Relaxed surfaces of W2MoSi5Au2 (Pmmn)

Miller indices refer to the conventional cell with roughly a = 3.2 Å, b = 3.2 Å, c = 56.5 Å. A slab's termination, or an adsorbate's site, needn't be the most stable one. Unless it was free, the lattice is the bulk crystal's, which may come from another functional.

A (001) slab (16 Au, 8 Mo, 40 Si and 16 W atoms), relaxed in RPBE with the first 74 atoms held:
80
Lattice="3.2233 0 0 0 6.4477 0 0 0 72.6888" pbc="T T F"
Au 0.806 0.806 10.966
Au 0.806 4.03 10.966
Au 2.417 2.418 12.76
Au 2.417 5.642 12.76
Au 0.806 0.806 14.554
Au 0.806 4.03 14.554
Au 2.417 2.418 16.355
Au 2.417 5.642 16.355
Au 0.806 0.806 18.212
Au 0.806 4.03 18.212
Si 2.417 0.806 20.093
Si 2.417 4.03 20.093
Mo 0.806 2.418 21.374
Mo 0.806 5.642 21.374
Si 2.417 0.806 22.656
Si 2.417 4.03 22.656
Si 0.806 2.418 23.98
Si 0.806 5.642 23.98
Mo 2.417 0.806 25.306
Mo 2.417 4.03 25.306
Si 0.806 2.418 26.598
Si 0.806 5.642 26.598
Si 2.417 0.806 27.946
Si 2.417 4.03 27.946
W 0.806 2.418 29.265
W 0.806 5.642 29.265
Si 2.417 0.806 30.583
Si 2.417 4.03 30.583
Si 0.806 2.418 31.958
Si 0.806 5.642 31.958
W 2.417 0.806 33.194
W 2.417 4.03 33.194
W 0.806 2.418 34.925
W 0.806 5.642 34.925
Si 2.417 0.806 36.155
Si 2.417 4.03 36.155
Si 0.806 2.418 37.532
Si 0.806 5.642 37.532
W 2.417 0.806 38.858
W 2.417 4.03 38.858
Si 0.806 2.418 40.166
Si 0.806 5.642 40.166
Si 2.417 0.806 41.508
Si 2.417 4.03 41.508
W 0.806 2.418 42.816
W 0.806 5.642 42.816
Si 2.417 0.806 44.142
Si 2.417 4.03 44.142
Si 0.806 2.418 45.519
Si 0.806 5.642 45.519
W 2.417 0.806 46.75
W 2.417 4.03 46.75
W 0.806 2.418 48.48
W 0.806 5.642 48.48
Si 2.417 0.806 49.716
Si 2.417 4.03 49.716
Si 0.806 2.418 51.091
Si 0.806 5.642 51.091
W 2.417 0.806 52.409
W 2.417 4.03 52.409
Si 0.806 2.418 53.728
Si 0.806 5.642 53.728
Si 2.417 0.806 55.077
Si 2.417 4.03 55.077
Mo 0.806 2.418 56.368
Mo 0.806 5.642 56.368
Si 2.417 0.806 57.694
Si 2.417 4.03 57.694
Si 0.806 2.418 59.018
Si 0.806 5.642 59.018
Mo 2.417 0.806 60.3
Mo 2.417 4.03 60.3
Si 0.806 2.418 61.581
Si 0.806 5.642 61.581
Au 0.806 4.03 7.705
Au 2.417 2.252 9.128
Au 2.417 5.807 9.128
Au 2.417 2.57 63.448
Au 2.417 5.49 63.448
Au 0.806 0.806 64.947

A (001) slab with S added as an adsorbate (32 Au, 16 Mo, 1 S, 80 Si and 32 W atoms), relaxed in RPBE with the first 154 atoms held:
161
Lattice="6.4465 0 0 0 6.4477 0 0 0 72.6888" pbc="T T F"
Au 0.806 4.03 6.455
Au 4.029 4.03 6.455
Au 2.417 2.252 7.878
Au 5.641 2.252 7.878
Au 2.417 5.807 7.878
Au 5.641 5.807 7.878
Au 0.806 0.806 9.716
Au 4.029 0.806 9.716
Au 0.806 4.03 9.716
Au 4.029 4.03 9.716
Au 2.417 2.418 11.51
Au 5.641 2.418 11.51
Au 2.417 5.642 11.51
Au 5.641 5.642 11.51
Au 0.806 0.806 13.304
Au 4.029 0.806 13.304
Au 0.806 4.03 13.304
Au 4.029 4.03 13.304
Au 2.417 2.418 15.105
Au 5.641 2.418 15.105
Au 2.417 5.642 15.105
Au 5.641 5.642 15.105
Au 0.806 0.806 16.962
Au 4.029 0.806 16.962
Au 0.806 4.03 16.962
Au 4.029 4.03 16.962
Si 2.417 0.806 18.843
Si 5.641 0.806 18.843
Si 2.417 4.03 18.843
Si 5.641 4.03 18.843
Mo 0.806 2.418 20.124
Mo 4.029 2.418 20.124
Mo 0.806 5.642 20.124
Mo 4.029 5.642 20.124
Si 2.417 0.806 21.406
Si 5.641 0.806 21.406
Si 2.417 4.03 21.406
Si 5.641 4.03 21.406
Si 0.806 2.418 22.73
Si 4.029 2.418 22.73
Si 0.806 5.642 22.73
Si 4.029 5.642 22.73
Mo 2.417 0.806 24.056
Mo 5.641 0.806 24.056
Mo 2.417 4.03 24.056
Mo 5.641 4.03 24.056
Si 0.806 2.418 25.348
Si 4.029 2.418 25.348
Si 0.806 5.642 25.348
Si 4.029 5.642 25.348
Si 2.417 0.806 26.696
Si 5.641 0.806 26.696
Si 2.417 4.03 26.696
Si 5.641 4.03 26.696
W 0.806 2.418 28.015
W 4.029 2.418 28.015
W 0.806 5.642 28.015
W 4.029 5.642 28.015
Si 2.417 0.806 29.333
Si 5.641 0.806 29.333
Si 2.417 4.03 29.333
Si 5.641 4.03 29.333
Si 0.806 2.418 30.708
Si 4.029 2.418 30.708
Si 0.806 5.642 30.708
Si 4.029 5.642 30.708
W 2.417 0.806 31.944
W 5.641 0.806 31.944
W 2.417 4.03 31.944
W 5.641 4.03 31.944
W 0.806 2.418 33.675
W 4.029 2.418 33.675
W 0.806 5.642 33.675
W 4.029 5.642 33.675
Si 2.417 0.806 34.905
Si 5.641 0.806 34.905
Si 2.417 4.03 34.905
Si 5.641 4.03 34.905
Si 0.806 2.418 36.282
Si 4.029 2.418 36.282
Si 0.806 5.642 36.282
Si 4.029 5.642 36.282
W 2.417 0.806 37.608
W 5.641 0.806 37.608
W 2.417 4.03 37.608
W 5.641 4.03 37.608
Si 0.806 2.418 38.916
Si 4.029 2.418 38.916
Si 0.806 5.642 38.916
Si 4.029 5.642 38.916
Si 2.417 0.806 40.258
Si 5.641 0.806 40.258
Si 2.417 4.03 40.258
Si 5.641 4.03 40.258
W 0.806 2.418 41.566
W 4.029 2.418 41.566
W 0.806 5.642 41.566
W 4.029 5.642 41.566
Si 2.417 0.806 42.892
Si 5.641 0.806 42.892
Si 2.417 4.03 42.892
Si 5.641 4.03 42.892
Si 0.806 2.418 44.269
Si 4.029 2.418 44.269
Si 0.806 5.642 44.269
Si 4.029 5.642 44.269
W 2.417 0.806 45.5
W 5.641 0.806 45.5
W 2.417 4.03 45.5
W 5.641 4.03 45.5
W 0.806 2.418 47.23
W 4.029 2.418 47.23
W 0.806 5.642 47.23
W 4.029 5.642 47.23
Si 2.417 0.806 48.466
Si 5.641 0.806 48.466
Si 2.417 4.03 48.466
Si 5.641 4.03 48.466
Si 0.806 2.418 49.841
Si 4.029 2.418 49.841
Si 0.806 5.642 49.841
Si 4.029 5.642 49.841
W 2.417 0.806 51.159
W 5.641 0.806 51.159
W 2.417 4.03 51.159
W 5.641 4.03 51.159
Si 0.806 2.418 52.478
Si 4.029 2.418 52.478
Si 0.806 5.642 52.478
Si 4.029 5.642 52.478
Si 2.417 0.806 53.827
Si 5.641 0.806 53.827
Si 2.417 4.03 53.827
Si 5.641 4.03 53.827
Mo 0.806 2.418 55.118
Mo 4.029 2.418 55.118
Mo 0.806 5.642 55.118
Mo 4.029 5.642 55.118
Si 2.417 0.806 56.444
Si 5.641 0.806 56.444
Si 2.417 4.03 56.444
Si 5.641 4.03 56.444
Si 0.806 2.418 57.768
Si 4.029 2.418 57.768
Si 0.806 5.642 57.768
Si 4.029 5.642 57.768
Mo 2.417 0.806 59.05
Mo 5.641 0.806 59.05
Mo 2.417 4.03 59.05
Mo 5.641 4.03 59.05
Si 0.806 2.418 60.331
Si 4.029 2.418 60.331
Si 0.806 5.642 60.331
Si 4.029 5.642 60.331
Au 2.417 1.674 62.091
Au 2.417 4.681 62.066
Au 5.641 4.948 62.06
Au 5.641 2.043 62.211
Au 0.588 0.323 63.866
Au 4.246 0.324 63.866
S 2.417 5.392 64.475

A (001) slab with S added as an adsorbate (32 Au, 16 Mo, 1 S, 80 Si and 32 W atoms), relaxed in RPBE with the first 154 atoms held:
161
Lattice="6.4465 0 0 0 6.4477 0 0 0 72.6888" pbc="T T F"
Au 0.806 0.806 6.492
Au 4.029 0.806 6.492
Au 2.417 2.57 7.99
Au 5.641 2.57 7.99
Au 2.417 5.49 7.99
Au 5.641 5.49 7.99
Si 0.806 2.418 9.858
Si 4.029 2.418 9.858
Si 0.806 5.642 9.858
Si 4.029 5.642 9.858
Mo 2.417 0.806 11.139
Mo 5.641 0.806 11.139
Mo 2.417 4.03 11.139
Mo 5.641 4.03 11.139
Si 0.806 2.418 12.421
Si 4.029 2.418 12.421
Si 0.806 5.642 12.421
Si 4.029 5.642 12.421
Si 2.417 0.806 13.744
Si 5.641 0.806 13.744
Si 2.417 4.03 13.744
Si 5.641 4.03 13.744
Mo 0.806 2.418 15.071
Mo 4.029 2.418 15.071
Mo 0.806 5.642 15.071
Mo 4.029 5.642 15.071
Si 2.417 0.806 16.362
Si 5.641 0.806 16.362
Si 2.417 4.03 16.362
Si 5.641 4.03 16.362
Si 0.806 2.418 17.711
Si 4.029 2.418 17.711
Si 0.806 5.642 17.711
Si 4.029 5.642 17.711
W 2.417 0.806 19.03
W 5.641 0.806 19.03
W 2.417 4.03 19.03
W 5.641 4.03 19.03
Si 0.806 2.418 20.348
Si 4.029 2.418 20.348
Si 0.806 5.642 20.348
Si 4.029 5.642 20.348
Si 2.417 0.806 21.723
Si 5.641 0.806 21.723
Si 2.417 4.03 21.723
Si 5.641 4.03 21.723
W 0.806 2.418 22.959
W 4.029 2.418 22.959
W 0.806 5.642 22.959
W 4.029 5.642 22.959
W 2.417 0.806 24.689
W 5.641 0.806 24.689
W 2.417 4.03 24.689
W 5.641 4.03 24.689
Si 0.806 2.418 25.92
Si 4.029 2.418 25.92
Si 0.806 5.642 25.92
Si 4.029 5.642 25.92
Si 2.417 0.806 27.297
Si 5.641 0.806 27.297
Si 2.417 4.03 27.297
Si 5.641 4.03 27.297
W 0.806 2.418 28.623
W 4.029 2.418 28.623
W 0.806 5.642 28.623
W 4.029 5.642 28.623
Si 2.417 0.806 29.931
Si 5.641 0.806 29.931
Si 2.417 4.03 29.931
Si 5.641 4.03 29.931
Si 0.806 2.418 31.273
Si 4.029 2.418 31.273
Si 0.806 5.642 31.273
Si 4.029 5.642 31.273
W 2.417 0.806 32.581
W 5.641 0.806 32.581
W 2.417 4.03 32.581
W 5.641 4.03 32.581
Si 0.806 2.418 33.907
Si 4.029 2.418 33.907
Si 0.806 5.642 33.907
Si 4.029 5.642 33.907
Si 2.417 0.806 35.284
Si 5.641 0.806 35.284
Si 2.417 4.03 35.284
Si 5.641 4.03 35.284
W 0.806 2.418 36.514
W 4.029 2.418 36.514
W 0.806 5.642 36.514
W 4.029 5.642 36.514
W 2.417 0.806 38.245
W 5.641 0.806 38.245
W 2.417 4.03 38.245
W 5.641 4.03 38.245
Si 0.806 2.418 39.48
Si 4.029 2.418 39.48
Si 0.806 5.642 39.48
Si 4.029 5.642 39.48
Si 2.417 0.806 40.855
Si 5.641 0.806 40.855
Si 2.417 4.03 40.855
Si 5.641 4.03 40.855
W 0.806 2.418 42.174
W 4.029 2.418 42.174
W 0.806 5.642 42.174
W 4.029 5.642 42.174
Si 2.417 0.806 43.493
Si 5.641 0.806 43.493
Si 2.417 4.03 43.493
Si 5.641 4.03 43.493
Si 0.806 2.418 44.841
Si 4.029 2.418 44.841
Si 0.806 5.642 44.841
Si 4.029 5.642 44.841
Mo 2.417 0.806 46.132
Mo 5.641 0.806 46.132
Mo 2.417 4.03 46.132
Mo 5.641 4.03 46.132
Si 0.806 2.418 47.459
Si 4.029 2.418 47.459
Si 0.806 5.642 47.459
Si 4.029 5.642 47.459
Si 2.417 0.806 48.783
Si 5.641 0.806 48.783
Si 2.417 4.03 48.783
Si 5.641 4.03 48.783
Mo 0.806 2.418 50.065
Mo 4.029 2.418 50.065
Mo 0.806 5.642 50.065
Mo 4.029 5.642 50.065
Si 2.417 0.806 51.346
Si 5.641 0.806 51.346
Si 2.417 4.03 51.346
Si 5.641 4.03 51.346
Au 0.806 0.806 53.227
Au 4.029 0.806 53.227
Au 0.806 4.03 53.227
Au 4.029 4.03 53.227
Au 2.417 2.418 55.083
Au 5.641 2.418 55.083
Au 2.417 5.642 55.083
Au 5.641 5.642 55.083
Au 0.806 0.806 56.885
Au 4.029 0.806 56.885
Au 0.806 4.03 56.885
Au 4.029 4.03 56.885
Au 2.417 2.418 58.679
Au 5.641 2.418 58.679
Au 2.417 5.642 58.679
Au 5.641 5.642 58.679
Au 0.806 0.806 60.473
Au 4.029 0.806 60.473
Au 0.806 4.03 60.473
Au 4.029 4.03 60.473
Au 2.417 2.337 62.215
Au 5.641 5.606 62.225
Au 2.417 5.84 62.314
Au 5.641 1.93 62.601
Au 1.011 4.14 63.922
Au 3.824 4.14 63.922
S 5.641 2.931 64.817

A (001) slab (32 Au, 16 Mo, 80 Si and 32 W atoms), relaxed in RPBE with the first 154 atoms held:
160
Lattice="6.4465 0 0 0 6.4477 0 0 0 72.6888" pbc="T T F"
Au 0.806 4.03 6.455
Au 4.029 4.03 6.455
Au 2.417 2.252 7.878
Au 5.641 2.252 7.878
Au 2.417 5.807 7.878
Au 5.641 5.807 7.878
Au 0.806 0.806 9.716
Au 4.029 0.806 9.716
Au 0.806 4.03 9.716
Au 4.029 4.03 9.716
Au 2.417 2.418 11.51
Au 5.641 2.418 11.51
Au 2.417 5.642 11.51
Au 5.641 5.642 11.51
Au 0.806 0.806 13.304
Au 4.029 0.806 13.304
Au 0.806 4.03 13.304
Au 4.029 4.03 13.304
Au 2.417 2.418 15.105
Au 5.641 2.418 15.105
Au 2.417 5.642 15.105
Au 5.641 5.642 15.105
Au 0.806 0.806 16.962
Au 4.029 0.806 16.962
Au 0.806 4.03 16.962
Au 4.029 4.03 16.962
Si 2.417 0.806 18.843
Si 5.641 0.806 18.843
Si 2.417 4.03 18.843
Si 5.641 4.03 18.843
Mo 0.806 2.418 20.124
Mo 4.029 2.418 20.124
Mo 0.806 5.642 20.124
Mo 4.029 5.642 20.124
Si 2.417 0.806 21.406
Si 5.641 0.806 21.406
Si 2.417 4.03 21.406
Si 5.641 4.03 21.406
Si 0.806 2.418 22.73
Si 4.029 2.418 22.73
Si 0.806 5.642 22.73
Si 4.029 5.642 22.73
Mo 2.417 0.806 24.056
Mo 5.641 0.806 24.056
Mo 2.417 4.03 24.056
Mo 5.641 4.03 24.056
Si 0.806 2.418 25.348
Si 4.029 2.418 25.348
Si 0.806 5.642 25.348
Si 4.029 5.642 25.348
Si 2.417 0.806 26.696
Si 5.641 0.806 26.696
Si 2.417 4.03 26.696
Si 5.641 4.03 26.696
W 0.806 2.418 28.015
W 4.029 2.418 28.015
W 0.806 5.642 28.015
W 4.029 5.642 28.015
Si 2.417 0.806 29.333
Si 5.641 0.806 29.333
Si 2.417 4.03 29.333
Si 5.641 4.03 29.333
Si 0.806 2.418 30.708
Si 4.029 2.418 30.708
Si 0.806 5.642 30.708
Si 4.029 5.642 30.708
W 2.417 0.806 31.944
W 5.641 0.806 31.944
W 2.417 4.03 31.944
W 5.641 4.03 31.944
W 0.806 2.418 33.675
W 4.029 2.418 33.675
W 0.806 5.642 33.675
W 4.029 5.642 33.675
Si 2.417 0.806 34.905
Si 5.641 0.806 34.905
Si 2.417 4.03 34.905
Si 5.641 4.03 34.905
Si 0.806 2.418 36.282
Si 4.029 2.418 36.282
Si 0.806 5.642 36.282
Si 4.029 5.642 36.282
W 2.417 0.806 37.608
W 5.641 0.806 37.608
W 2.417 4.03 37.608
W 5.641 4.03 37.608
Si 0.806 2.418 38.916
Si 4.029 2.418 38.916
Si 0.806 5.642 38.916
Si 4.029 5.642 38.916
Si 2.417 0.806 40.258
Si 5.641 0.806 40.258
Si 2.417 4.03 40.258
Si 5.641 4.03 40.258
W 0.806 2.418 41.566
W 4.029 2.418 41.566
W 0.806 5.642 41.566
W 4.029 5.642 41.566
Si 2.417 0.806 42.892
Si 5.641 0.806 42.892
Si 2.417 4.03 42.892
Si 5.641 4.03 42.892
Si 0.806 2.418 44.269
Si 4.029 2.418 44.269
Si 0.806 5.642 44.269
Si 4.029 5.642 44.269
W 2.417 0.806 45.5
W 5.641 0.806 45.5
W 2.417 4.03 45.5
W 5.641 4.03 45.5
W 0.806 2.418 47.23
W 4.029 2.418 47.23
W 0.806 5.642 47.23
W 4.029 5.642 47.23
Si 2.417 0.806 48.466
Si 5.641 0.806 48.466
Si 2.417 4.03 48.466
Si 5.641 4.03 48.466
Si 0.806 2.418 49.841
Si 4.029 2.418 49.841
Si 0.806 5.642 49.841
Si 4.029 5.642 49.841
W 2.417 0.806 51.159
W 5.641 0.806 51.159
W 2.417 4.03 51.159
W 5.641 4.03 51.159
Si 0.806 2.418 52.478
Si 4.029 2.418 52.478
Si 0.806 5.642 52.478
Si 4.029 5.642 52.478
Si 2.417 0.806 53.827
Si 5.641 0.806 53.827
Si 2.417 4.03 53.827
Si 5.641 4.03 53.827
Mo 0.806 2.418 55.118
Mo 4.029 2.418 55.118
Mo 0.806 5.642 55.118
Mo 4.029 5.642 55.118
Si 2.417 0.806 56.444
Si 5.641 0.806 56.444
Si 2.417 4.03 56.444
Si 5.641 4.03 56.444
Si 0.806 2.418 57.768
Si 4.029 2.418 57.768
Si 0.806 5.642 57.768
Si 4.029 5.642 57.768
Mo 2.417 0.806 59.05
Mo 5.641 0.806 59.05
Mo 2.417 4.03 59.05
Mo 5.641 4.03 59.05
Si 0.806 2.418 60.331
Si 4.029 2.418 60.331
Si 0.806 5.642 60.331
Si 4.029 5.642 60.331
Au 2.417 4.937 62.09
Au 5.641 4.922 62.084
Au 2.417 2.026 62.19
Au 5.641 2.04 62.195
Au 0.791 0.238 63.634
Au 4.044 0.238 63.634
